Relaxed surfaces of Fe2Ge (P-3m1)

Miller indices refer to the conventional cell with roughly a = 4.1 Å, c = 5.0 Å. A slab's termination, or an adsorbate's site, needn't be the most stable one. Unless it was free, the lattice is the bulk crystal's, which may come from another functional.

A (0001) slab (24 Fe and 12 Ge atoms, net moment 59.1 μB), relaxed in r2SCAN:
36
Lattice="4.1085 0 0 0 7.1162 0 0 0 29.2921" pbc="T T F"
Fe 0 0.046 7.391
Ge 2.054 5.815 7.794
Ge 0 2.462 7.956
Fe 2.054 1.087 8.559
Fe 0 4.811 8.553
Fe 2.054 3.553 9.438
Fe 0 7.115 9.757
Fe 0 2.407 10.525
Fe 2.054 5.891 10.46
Ge 2.054 1.163 11.019
Ge 0 4.77 11
Fe 2.054 3.565 12.008
Fe 0 0.011 12.248
Ge 0 2.395 13.167
Ge 2.054 5.916 13.198
Fe 2.054 1.17 13.622
Fe 0 4.765 13.605
Fe 2.054 3.551 14.575
Fe 0 0.007 14.717
Fe 0 2.388 15.67
Fe 2.054 5.909 15.687
Ge 2.054 1.163 16.125
Ge 0 4.758 16.094
Fe 2.054 3.547 17.044
Fe 0 7.109 17.284
Ge 0 2.395 18.273
Ge 2.054 5.904 18.292
Fe 2.054 1.151 18.767
Fe 0 4.783 18.832
Fe 2.054 3.559 19.536
Fe 0 0.005 19.854
Fe 0 2.471 20.733
Fe 2.054 5.863 20.739
Ge 2.054 1.096 21.336
Ge 0 4.859 21.498
Fe 2.054 3.512 21.901

A (0001) slab (12 Fe and 6 Ge atoms, net moment 29.5 μB), relaxed in r2SCAN with the first 6 atoms held:
18
Lattice="4.1085 0 0 -2.0543 3.5581 0 0 0 28.2155" pbc="T T F"
Ge 0 2.372 12.121
Fe 2.054 1.186 12.543
Fe 0 0 13.569
Fe 0 2.372 14.596
Ge 2.054 1.186 15.018
Fe 0 0 16.095
Ge 0 2.372 6.993
Fe 2.054 1.186 7.499
Fe 0 0 8.504
Fe 0 2.372 9.508
Ge 2.054 1.186 9.951
Fe 0 0 11.046
Ge 0 2.372 17.251
Fe 2.054 1.186 17.825
Fe 0 0 18.548
Fe 0 2.372 19.823
Ge 2.054 1.186 20.567
Fe 0 0 20.868

A (11-20) slab (24 Fe and 12 Ge atoms, net moment 62.1 μB), relaxed in r2SCAN:
36
Lattice="5.0507 0 0 0 7.1162 0 0 0 24.4113" pbc="T T F"
Ge 3.78 1.475 6.594
Ge 1.271 5.641 6.594
Fe 1.261 0.967 7.072
Fe 3.79 6.149 7.072
Fe 0 3.558 7.234
Fe 2.525 3.558 7.256
Fe 2.525 0 9.028
Fe 3.778 2.192 9.046
Fe 1.272 4.924 9.046
Fe 0 0 9.124
Ge 1.249 2.392 9.113
Ge 3.801 4.724 9.113
Fe 2.525 3.558 11.066
Fe 0.956 1.188 11.168
Ge 3.537 1.154 11.24
Fe 0 3.558 11.19
Fe 4.095 5.928 11.168
Ge 1.514 5.962 11.24
Fe 0 0 13.221
Ge 1.514 2.404 13.172
Fe 4.095 2.37 13.243
Fe 0.956 4.746 13.243
Ge 3.537 4.712 13.172
Fe 2.525 0 13.345
Ge 3.801 1.166 15.298
Fe 0 3.558 15.287
Ge 1.249 5.95 15.298
Fe 1.272 1.366 15.365
Fe 2.525 3.558 15.384
Fe 3.778 5.751 15.365
Fe 0 0 17.177
Fe 2.525 0 17.155
Fe 3.79 2.591 17.339
Fe 1.261 4.525 17.339
Ge 1.271 2.083 17.818
Ge 3.78 5.033 17.818
